Relaxed crystal structures

SrPdS2 (Cmcm), relaxed in r2SCAN:
{"group": "Cmcm", "cell": {"a": 6.714, "b": 9.94, "c": 5.63}, "sites": [["Sr", "4c", 0, 0.3517, 0.25], ["Pd", "4a", 0, 0, 0], ["S", "8g", 0.2423, 0.1012, 0.25]]}

SrGe2S2 (P-3m1), relaxed in r2SCAN:
{"group": "P-3m1", "cell": {"a": 4.297, "c": 8.334}, "sites": [["Sr", "1a", 0, 0, 0], ["S", "2d", "1/3", "2/3", 0.1901], ["Ge", "2d", "1/3", "2/3", 0.4588]]}

SrGeS2 (P21/m), relaxed in r2SCAN:
{"group": "P2_1/m", "cell": {"a": 7.947, "b": 4.375, "c": 7.383, "beta": 114.43}, "sites": [["Sr", "2e", 0.2644, 0.25, 0.5534], ["Ge", "2e", 0.9166, 0.25, -0.0109], ["S", "2e", 0.8533, 0.25, 0.2566], ["S", "2e", 0.6751, 0.25, 0.6944]]}

SrSiS2 (P21/m), relaxed in r2SCAN:
{"group": "P2_1/m", "cell": {"a": 7.921, "b": 4.215, "c": 7.296, "beta": 114.97}, "sites": [["Sr", "2e", 0.2681, 0.25, 0.5583], ["Si", "2e", 0.9188, 0.25, 0.99], ["S", "2e", 0.8591, 0.25, 0.2495], ["S", "2e", 0.6808, 0.25, 0.7051]]}

SrHgS2 (I41/amd), relaxed in r2SCAN:
{"group": "I4_1/amd", "origin": 1, "cell": {"a": 6.102, "c": 10.788}, "sites": [["Hg", "4a", 0, 0, 0], ["Sr", "4b", 0, 0, 0.5], ["S", "8e", 0, 0, 0.2303]]}

SrSb2S2 (C2/m), relaxed in r2SCAN:
{"group": "C2/m", "cell": {"a": 8.261, "b": 4.29, "c": 9.041, "beta": 106.81}, "sites": [["Sr", "2c", 0, 0, 0.5], ["Sb", "4i", 0.3558, 0, 0.09], ["S", "4i", 0.2655, 0, 0.3271]]}

SrHgS2 (C2/m), relaxed in r2SCAN:
{"group": "C2/m", "cell": {"a": 7.576, "b": 4.444, "c": 6.821, "beta": 92.41}, "sites": [["Sr", "2a", 0, 0, 0], ["Hg", "2d", 0, 0.5, 0.5], ["S", "4i", 0.6797, 0, 0.2298]]}
